Relaxed crystal structures

Ni5Pt3 (P4/mmm), relaxed in r2SCAN:
{"group": "P4/mmm", "cell": {"a": 2.679, "c": 13.93}, "sites": [["Ni", "1a", 0, 0, 0], ["Ni", "2g", 0, 0, 0.2602], ["Ni", "2h", 0.5, 0.5, 0.37], ["Pt", "1b", 0, 0, 0.5], ["Pt", "2h", 0.5, 0.5, 0.1298]]}

CoBe8 (I4/mmm), relaxed in r2SCAN:
{"group": "I4/mmm", "cell": {"a": 7.32, "c": 2.713}, "sites": [["Co", "2a", 0, 0, 0], ["Be", "8h", 0.3345, 0.3345, 0], ["Be", "8i", 0.3328, 0, 0]]}
